Relaxed point defects in PbCa17O18 (P4/mmm)

Each is one defect in a periodic cell, named by the atoms that it adds and removes. Nearby atoms may have rearranged, and its site needn't be the most stable one. Unless it was free, the lattice is the bulk crystal's, which may come from another functional.

Pb in place of one O atom (Ca34O35Pb3, charge +2, atomic moments summing to 1.2 μB), loosely relaxed in r2SCAN:
72
Lattice="0 0 9.6499 10.2274 0 0 0 10.2274 0" pbc="T T T"
Ca 3.423 0.001 0.004
Ca 6.799 0.002 0.004
O 5.111 1.712 0.001
Ca 10.226 3.43 0.003
O 1.708 5.116 0.001
O 8.517 5.117 0
Ca 0 6.806 0.004
O 5.113 8.521 0
O 3.421 0.001 2.408
O 6.806 0.003 2.409
Ca 5.113 1.705 2.409
Ca 1.964 1.97 2.407
Ca 8.262 1.965 2.407
O 10.226 3.423 2.408
O 3.486 3.489 2.41
O 6.741 3.487 2.41
Ca 1.702 5.116 2.409
Ca 5.113 5.115 2.412
Ca 8.524 5.116 2.409
O 3.487 6.742 2.41
O 6.74 6.743 2.411
O 0 6.808 2.409
Ca 1.966 8.263 2.409
Ca 8.259 8.265 2.409
Ca 5.113 8.526 2.409
Pb 0.004 10.225 2.432
Ca 3.42 0.001 4.813
Ca 6.801 0.002 4.815
O 5.112 1.712 4.818
O 1.774 1.781 4.841
O 8.449 1.78 4.845
Ca 10.226 3.427 4.814
O 1.708 5.115 4.818
O 8.517 5.117 4.818
Ca 0.001 6.808 4.814
O 1.777 8.45 4.843
O 5.113 8.52 4.818
O 8.448 8.453 4.845
Ca 3.453 3.456 4.859
Ca 6.772 3.457 4.859
O 5.113 5.115 4.856
Ca 3.453 6.775 4.86
Ca 6.772 6.775 4.86
Pb 10.218 0.006 5.1
O 3.382 0.002 7.234
O 6.842 0.003 7.235
O 10.224 0.004 7.25
Ca 5.112 1.695 7.234
Ca 1.801 1.805 7.235
Ca 8.422 1.807 7.237
O 3.428 3.432 7.236
O 6.796 3.433 7.236
O 10.225 3.386 7.234
Ca 1.691 5.117 7.234
Ca 5.113 5.116 7.235
Ca 8.534 5.117 7.234
O 3.429 6.8 7.236
O 6.796 6.8 7.236
O 10.226 6.847 7.235
Ca 1.8 8.428 7.237
Ca 8.423 8.427 7.239
Ca 5.112 8.537 7.233
Pb 10.223 0.007 9.385
O 1.773 1.779 9.626
O 8.45 1.78 9.626
Ca 3.453 3.457 9.61
Ca 6.772 3.458 9.612
O 5.113 5.116 9.616
Ca 3.453 6.776 9.611
Ca 6.773 6.776 9.611
O 1.776 8.453 9.628
O 8.45 8.455 9.63

Pb in place of one O atom (Ca34O35Pb3, charge +4), loosely relaxed in r2SCAN:
72
Lattice="0 0 9.6499 10.2274 0 0 0 10.2274 0" pbc="T T T"
Ca 3.542 0.002 0.033
O 5.116 1.711 0.028
Ca 0 3.435 0.023
Ca 6.763 3.451 0.024
O 1.688 5.116 0.029
O 5.101 5.116 0.013
O 8.527 5.115 0.047
Ca 0.001 6.796 0.024
Ca 6.764 6.78 0.024
O 5.116 8.521 0.028
O 8.422 1.695 0.168
O 8.421 8.536 0.173
Pb 9.191 0.002 1.333
O 3.376 0.002 2.406
O 7.096 0.004 2.391
Ca 1.804 1.821 2.412
Ca 5.079 1.751 2.436
O 3.391 3.409 2.403
O 10.205 3.375 2.442
Ca 1.688 5.114 2.429
Ca 5.054 5.115 2.427
Ca 8.498 5.116 2.428
O 3.391 6.823 2.405
O 10.207 6.856 2.443
Ca 1.804 8.411 2.411
Ca 5.081 8.479 2.436
O 6.698 3.507 2.464
O 6.698 6.724 2.462
Ca 8.304 2.141 2.722
Ca 8.305 8.088 2.726
Pb 0.02 0.002 4.627
Ca 3.439 0.001 4.805
O 5.126 1.689 4.819
O 1.768 1.772 4.762
Ca 3.442 3.462 4.809
O 1.699 5.115 4.85
O 8.512 5.116 4.832
Ca 3.442 6.77 4.812
O 1.768 8.46 4.761
O 5.127 8.541 4.819
Ca 6.818 0.002 4.892
O 8.446 1.802 4.927
Ca 0.011 3.463 4.879
O 5.086 5.115 4.872
Ca 0.012 6.768 4.881
O 8.448 8.43 4.93
Ca 6.734 3.484 4.952
Ca 6.734 6.746 4.952
O 0.054 0.003 6.768
Ca 1.835 1.877 7.041
Ca 1.836 8.354 7.041
Ca 5.112 1.728 7.233
Ca 8.498 1.743 7.24
O 3.446 3.439 7.223
O 3.447 6.792 7.224
Ca 5.114 8.503 7.232
Ca 8.498 8.488 7.239
O 3.315 0.002 7.275
O 6.828 0.002 7.266
O 0.013 3.377 7.283
O 6.825 3.406 7.303
Ca 1.715 5.115 7.272
Ca 5.108 5.115 7.282
Ca 8.53 5.116 7.286
O 6.825 6.824 7.303
O 0.014 6.854 7.283
Pb 0.645 0.004 8.929
Ca 6.647 0.002 9.562
O 1.819 1.75 9.624
Ca 3.441 3.45 9.631
Ca 3.441 6.781 9.633
O 1.82 8.483 9.621

Pb in place of one O atom (Ca34O35Pb3, charge -2), loosely relaxed in r2SCAN:
72
Lattice="0 0 9.6499 10.2274 0 0 0 10.2274 0" pbc="T T T"
Ca 10.226 3.448 0.028
Ca 0.001 6.929 0.009
Ca 3.384 10.223 0.029
Ca 6.832 10.223 0.026
O 6.693 0 2.411
Ca 5.109 1.708 2.411
Ca 1.927 1.931 2.41
Ca 8.295 1.92 2.41
O -0.001 3.539 2.411
O 3.502 3.511 2.41
O 6.727 3.509 2.41
Ca 1.699 5.127 2.41
Ca 5.114 5.122 2.41
Ca 8.529 5.131 2.41
O 0.003 6.716 2.41
O 3.5 6.734 2.41
O 6.728 6.736 2.41
Ca 1.938 8.309 2.41
Ca 8.285 8.317 2.411
Ca 5.113 8.524 2.41
Pb 0.003 10.184 2.417
O 3.535 10.224 2.41
O 5.111 1.716 4.83
O 1.929 1.913 4.829
O 8.289 1.911 4.83
Ca -0.001 3.454 4.794
Ca 3.472 3.474 4.848
Ca 6.751 3.477 4.845
O 1.712 5.125 4.826
O 8.513 5.126 4.825
Ca 0 6.934 4.81
O 5.113 8.518 4.833
Ca 3.382 10.222 4.792
Ca 6.832 10.223 4.795
O 5.113 5.121 4.851
Ca 3.463 6.766 4.853
Ca 6.766 6.768 4.853
O 1.911 8.357 4.865
O 8.316 8.363 4.866
Pb 10.216 0.273 5.066
O 3.411 0.001 7.236
O 6.813 0.004 7.236
Ca 5.11 1.683 7.235
Ca 1.783 1.765 7.237
Ca 8.436 1.77 7.238
O 3.442 3.425 7.236
O 6.782 3.426 7.236
O 10.224 3.37 7.238
Ca 1.688 5.098 7.235
Ca 5.114 5.101 7.236
Ca 8.539 5.101 7.235
O -0.001 6.686 7.235
O 3.47 6.74 7.236
O 6.757 6.742 7.236
Ca 1.794 8.397 7.234
Ca 8.436 8.399 7.234
Ca 5.113 8.527 7.235
O 0.004 9.648 7.231
Pb 10.218 0.26 9.409
O 5.111 1.717 9.64
O 1.928 1.912 9.642
O 8.292 1.913 9.642
Ca 3.472 3.475 9.622
Ca 6.751 3.477 9.626
O 1.712 5.125 9.644
O 5.113 5.122 9.62
O 8.514 5.126 9.644
Ca 3.463 6.767 9.618
Ca 6.767 6.769 9.618
O 1.91 8.359 9.605
O 8.319 8.366 9.605
O 5.113 8.519 9.636

Pb in place of one O atom (Ca34O35Pb3, charge +3, atomic moments summing to 0.7 μB), loosely relaxed in r2SCAN:
72
Lattice="0 0 9.6499 10.2274 0 0 0 10.2274 0" pbc="T T T"
O 8.449 1.786 0.039
Ca 6.771 6.762 0
O 8.448 8.446 0.034
Pb 0.016 0.002 0.213
Ca 1.97 2.028 2.15
Ca 1.971 8.205 2.153
O 3.394 0.003 2.356
O 6.861 0.004 2.391
Ca 5.131 1.728 2.358
Ca 8.407 1.831 2.385
O 0.037 3.353 2.369
O 6.826 3.428 2.386
O 3.508 3.501 2.351
Ca 1.722 5.117 2.376
Ca 5.149 5.116 2.383
Ca 8.534 5.118 2.384
O 3.509 6.732 2.352
O 6.824 6.804 2.386
O 0.039 6.881 2.369
Ca 8.406 8.403 2.381
Ca 5.131 8.507 2.359
Pb 0.794 0.004 3.613
O 1.786 1.7 4.663
O 1.788 8.53 4.665
Ca 3.52 0.001 4.827
Ca 6.62 0.002 4.751
O 5.089 1.718 4.779
O 8.353 1.822 4.768
Ca 3.432 3.444 4.792
Ca 10.208 3.42 4.787
Ca 6.764 3.46 4.809
O 1.679 5.115 4.769
O 5.088 5.116 4.798
O 8.533 5.116 4.781
Ca 3.432 6.788 4.793
Ca 6.764 6.772 4.809
Ca 10.21 6.812 4.787
O 8.355 8.408 4.76
O 5.089 8.513 4.779
Pb 9.349 10.225 5.649
O 3.409 0.003 7.179
O 6.836 0.003 7.21
Ca 1.723 1.723 7.233
Ca 5.096 1.72 7.212
O 3.39 3.411 7.167
O 10.198 3.377 7.19
O 6.772 3.453 7.231
Ca 1.687 5.115 7.177
Ca 5.1 5.116 7.19
Ca 8.512 5.117 7.191
O 3.39 6.822 7.169
O 6.772 6.78 7.23
O 10.2 6.856 7.19
Ca 1.723 8.511 7.232
Ca 5.096 8.514 7.212
Ca 8.373 1.905 7.436
Ca 8.373 8.327 7.432
O 0.125 0.003 7.736
Ca 3.467 3.475 9.527
Ca 3.467 6.759 9.527
Ca 3.439 0.001 9.577
Ca 6.789 0.004 9.639
O 5.113 1.71 9.617
O 1.795 1.8 9.57
Ca 0.005 3.451 9.607
Ca 6.771 3.468 9.647
O 1.705 5.115 9.614
O 5.12 5.116 9.598
O 8.533 5.117 9.616
Ca 0.007 6.782 9.607
O 1.797 8.431 9.572
O 5.116 8.523 9.617

Pb in place of one O atom (Ca34O35Pb3, charge +1, atomic moments summing to 0.6 μB), loosely relaxed in r2SCAN:
72
Lattice="0 0 9.6499 10.2274 0 0 0 10.2274 0" pbc="T T T"
Ca 3.419 0.006 0.009
Ca 0.002 3.423 0.015
Ca 10.222 6.813 0.016
Ca 6.806 10.226 0.009
O 3.437 0.003 2.409
O 6.79 0.001 2.41
Ca 5.115 1.704 2.41
Ca 1.933 1.974 2.41
Ca 8.297 1.969 2.41
O 0.001 3.504 2.41
O 3.494 3.492 2.411
O 6.74 3.484 2.411
Ca 1.703 5.119 2.41
Ca 5.11 5.115 2.411
Ca 8.522 5.112 2.41
O 3.485 6.746 2.411
O 6.727 6.734 2.411
O 10.225 6.724 2.411
Ca 1.93 8.263 2.411
Ca 8.283 8.253 2.411
Ca 5.11 8.527 2.41
Pb 0.001 10.226 2.42
Ca 3.418 0.006 4.81
O 5.115 1.711 4.822
Ca 0.003 3.423 4.806
O 1.712 5.119 4.83
O 8.513 5.113 4.83
Ca 10.223 6.813 4.804
O 5.109 8.521 4.822
Ca 6.806 10.225 4.811
O 1.814 1.809 4.875
O 8.426 1.792 4.86
Ca 3.457 3.459 4.857
Ca 6.772 3.454 4.856
O 5.112 5.116 4.857
Ca 3.452 6.778 4.857
Ca 6.768 6.772 4.858
O 1.8 8.44 4.858
O 8.41 8.425 4.876
Pb 10.224 0.009 5.058
O 3.391 0 7.235
O 6.834 0.006 7.235
O 10.225 0.004 7.236
Ca 5.113 1.696 7.235
Ca 1.801 1.804 7.234
Ca 8.427 1.8 7.235
O 3.438 3.44 7.236
O 6.793 3.434 7.236
O 10.223 3.391 7.235
Ca 1.692 5.118 7.235
Ca 5.113 5.116 7.236
Ca 8.533 5.116 7.235
O 0.001 6.841 7.235
O 3.431 6.799 7.236
O 6.788 6.792 7.236
Ca 1.796 8.435 7.235
Ca 8.425 8.43 7.237
Ca 5.112 8.536 7.235
Pb 10.226 0.01 9.409
O 5.115 1.711 9.648
O 1.814 1.808 9.594
O 8.426 1.793 9.611
Ca 3.457 3.46 9.614
Ca 6.773 3.455 9.616
O 1.712 5.12 9.641
O 5.112 5.117 9.615
O 8.513 5.113 9.64
Ca 3.451 6.779 9.615
Ca 6.768 6.773 9.614
O 1.8 8.441 9.613
O 8.409 8.425 9.597
O 5.11 8.521 9.648

Pb in place of one O atom (Ca34O35Pb3, charge -1, atomic moments summing to 0.7 μB), loosely relaxed in r2SCAN:
72
Lattice="0 0 9.6499 10.2274 0 0 0 10.2274 0" pbc="T T T"
Ca 10.226 3.447 0.021
Ca 0 6.886 0.03
Ca 3.397 10.221 0.024
Ca 6.823 10.222 0.024
Ca 5.111 1.702 2.41
Ca 1.912 1.921 2.41
Ca 8.312 1.92 2.41
O 3.488 3.487 2.411
O 6.737 3.486 2.41
O 10.225 3.505 2.411
Ca 1.703 5.113 2.41
Ca 5.113 5.106 2.411
Ca 8.522 5.116 2.41
O 0.001 6.696 2.411
O 3.502 6.719 2.411
O 6.723 6.72 2.41
Ca 1.959 8.29 2.411
Ca 8.266 8.294 2.412
Ca 5.114 8.516 2.41
Pb 0.005 10.148 2.409
O 3.523 10.219 2.41
O 6.703 10.222 2.41
O 5.111 1.713 4.831
Ca 10.226 3.448 4.8
Ca 3.462 3.464 4.85
Ca 6.761 3.465 4.848
O 1.708 5.121 4.831
O 8.517 5.123 4.831
Ca 0 6.888 4.789
O 5.113 8.518 4.831
Ca 3.397 10.221 4.796
Ca 6.823 10.222 4.797
O 1.87 1.882 4.866
O 8.352 1.882 4.866
O 5.112 5.112 4.856
Ca 3.458 6.767 4.858
Ca 6.768 6.768 4.859
O 1.879 8.374 4.877
O 8.347 8.376 4.877
Pb 10.22 0.166 5.013
O 3.404 0.007 7.236
O 6.821 0.007 7.235
Ca 5.112 1.689 7.235
Ca 1.786 1.776 7.236
Ca 8.436 1.779 7.236
O 3.436 3.435 7.236
O 6.787 3.435 7.235
O 10.225 3.381 7.236
Ca 1.689 5.121 7.235
Ca 5.113 5.108 7.236
Ca 8.536 5.121 7.235
O 3.45 6.772 7.236
O 6.776 6.773 7.236
O 10.226 6.791 7.235
Ca 1.772 8.442 7.235
Ca 8.454 8.443 7.235
Ca 5.112 8.533 7.235
O 0.002 10.008 7.237
Pb 10.221 0.162 9.461
O 5.111 1.714 9.639
O 1.87 1.882 9.606
O 8.352 1.882 9.605
Ca 3.462 3.465 9.621
Ca 6.762 3.466 9.623
O 1.708 5.122 9.639
O 5.113 5.113 9.615
O 8.517 5.123 9.639
Ca 3.458 6.768 9.613
Ca 6.768 6.769 9.613
O 1.878 8.375 9.595
O 8.349 8.377 9.595
O 5.113 8.519 9.638

Pb in place of one O atom (Ca34O35Pb3, charge -3, atomic moments summing to 0.6 μB), relaxed in r2SCAN:
72
Lattice="0 0 9.6499 10.2274 0 0 0 10.2274 0" pbc="T T T"
Ca 3.414 0.003 0.011
O 1.927 1.919 0.014
Ca 10.224 3.436 0.011
O 8.315 8.344 0.002
Ca 6.841 10.224 0.001
Ca 5.106 1.7 2.419
Ca 1.91 1.922 2.403
Ca 8.299 1.939 2.395
O 3.501 3.51 2.373
O 6.718 3.507 2.378
O 10.212 3.537 2.379
Ca 1.691 5.123 2.413
Ca 5.107 5.118 2.388
Ca 8.522 5.121 2.403
O 3.493 6.732 2.378
O 6.712 6.723 2.393
O 10.214 6.698 2.36
Ca 1.923 8.312 2.383
Ca 8.275 8.284 2.357
Ca 5.106 8.531 2.414
O 3.52 10.222 2.384
O 6.679 10.224 2.371
Pb 10.172 10.181 2.731
O 1.975 2.027 4.736
Ca 6.94 -0.001 4.764
O 5.105 1.715 4.819
O 8.228 1.958 4.798
Ca 10.216 3.399 4.786
Ca 3.493 3.5 4.829
Ca 6.743 3.487 4.841
O 1.708 5.12 4.814
O 5.116 5.126 4.833
O 8.508 5.122 4.807
Ca 3.474 6.753 4.839
Ca 6.753 6.759 4.833
Ca 10.218 6.95 4.773
O 1.936 8.235 4.814
O 5.112 8.52 4.816
Ca 3.356 10.223 4.79
O 8.284 8.297 4.875
Pb 0.29 0.348 5.341
Ca 5.136 1.68 7.203
Ca 8.484 1.72 7.216
O 3.459 3.449 7.234
O 6.788 3.43 7.234
Ca 1.679 5.126 7.202
Ca 5.109 5.107 7.229
Ca 8.537 5.091 7.206
O 6.736 6.732 7.24
O 10.214 6.712 7.214
O 3.451 6.77 7.235
Ca 8.39 8.381 7.214
Ca 1.731 8.469 7.196
Ca 5.097 8.54 7.204
O 6.804 10.224 7.225
O 3.453 0.014 7.269
Ca 1.83 1.819 7.298
O 0.007 3.421 7.275
O 10.064 9.681 7.437
Pb 0.042 0.129 9.642
O 5.121 1.72 9.629
O 8.331 1.895 9.627
Ca 3.477 3.484 9.623
Ca 6.763 3.461 9.601
O 1.71 5.132 9.628
O 5.109 5.124 9.609
O 8.506 5.121 9.626
Ca 3.445 6.78 9.596
Ca 6.751 6.76 9.605
Ca 10.216 6.887 9.623
O 1.882 8.376 9.619
O 5.11 8.516 9.625

Pb in place of one Ca atom (Ca33O36Pb3, charge +2), relaxed in r2SCAN:
72
Lattice="0 0 9.6499 10.2274 0 0 0 10.2274 0" pbc="T T T"
O 5.107 1.709 0.007
Ca 6.802 3.433 0.002
O 1.71 5.106 0.008
O 5.117 5.117 -0.001
Ca 3.434 6.802 0.001
O 10.125 10.123 2.177
O 6.84 0.003 2.406
Ca 5.142 1.701 2.424
Ca 8.493 1.733 2.428
O 6.825 3.401 2.392
O 3.476 3.475 2.41
O 10.154 3.486 2.412
Ca 1.702 5.14 2.425
Ca 5.132 5.132 2.422
Ca 8.507 5.128 2.422
O 0.006 6.839 2.405
O 3.401 6.823 2.391
O 6.818 6.817 2.391
Ca 1.735 8.493 2.431
Ca 5.128 8.506 2.422
Ca 8.471 8.47 2.424
O 3.486 10.155 2.411
Pb 1.78 1.78 2.469
Ca 6.791 0.003 4.827
O 5.116 1.708 4.825
O 8.473 1.761 4.822
Ca 6.804 3.434 4.827
Ca 10.224 3.448 4.844
O 1.71 5.115 4.826
O 5.129 5.128 4.834
O 8.521 5.124 4.835
Ca 0.004 6.789 4.826
Ca 3.435 6.804 4.826
Ca 6.802 6.802 4.835
O 1.762 8.471 4.824
O 5.124 8.522 4.835
O 8.481 8.479 4.827
Ca 3.447 10.223 4.843
Pb 10.207 10.207 4.824
O 1.8 1.8 4.937
Ca 3.456 3.454 4.857
O 6.837 0.005 7.245
Ca 1.744 1.743 7.219
Ca 5.117 1.707 7.233
Ca 8.489 1.742 7.212
O 10.219 3.404 7.25
Ca 1.706 5.117 7.234
Ca 5.121 5.12 7.237
Ca 8.523 5.114 7.233
O 0.005 6.839 7.244
Ca 1.743 8.488 7.213
Ca 5.115 8.521 7.232
Ca 8.482 8.484 7.215
O 3.405 10.218 7.249
O 3.421 3.422 7.274
O 6.822 3.405 7.261
O 3.404 6.821 7.26
O 6.823 6.822 7.256
O 10.214 10.213 7.375
O 1.603 1.602 9.543
Ca 6.782 -0.001 9.649
O 8.604 1.626 9.643
Ca 3.443 3.441 9.643
Ca 10.222 3.449 9.646
O 8.519 5.12 9.644
Ca 0 6.78 9.648
Ca 6.798 6.799 9.64
O 5.12 8.519 9.644
O 1.625 8.605 9.644
O 8.584 8.582 9.624
Ca 3.451 10.222 9.645
Pb 10.206 10.209 9.623
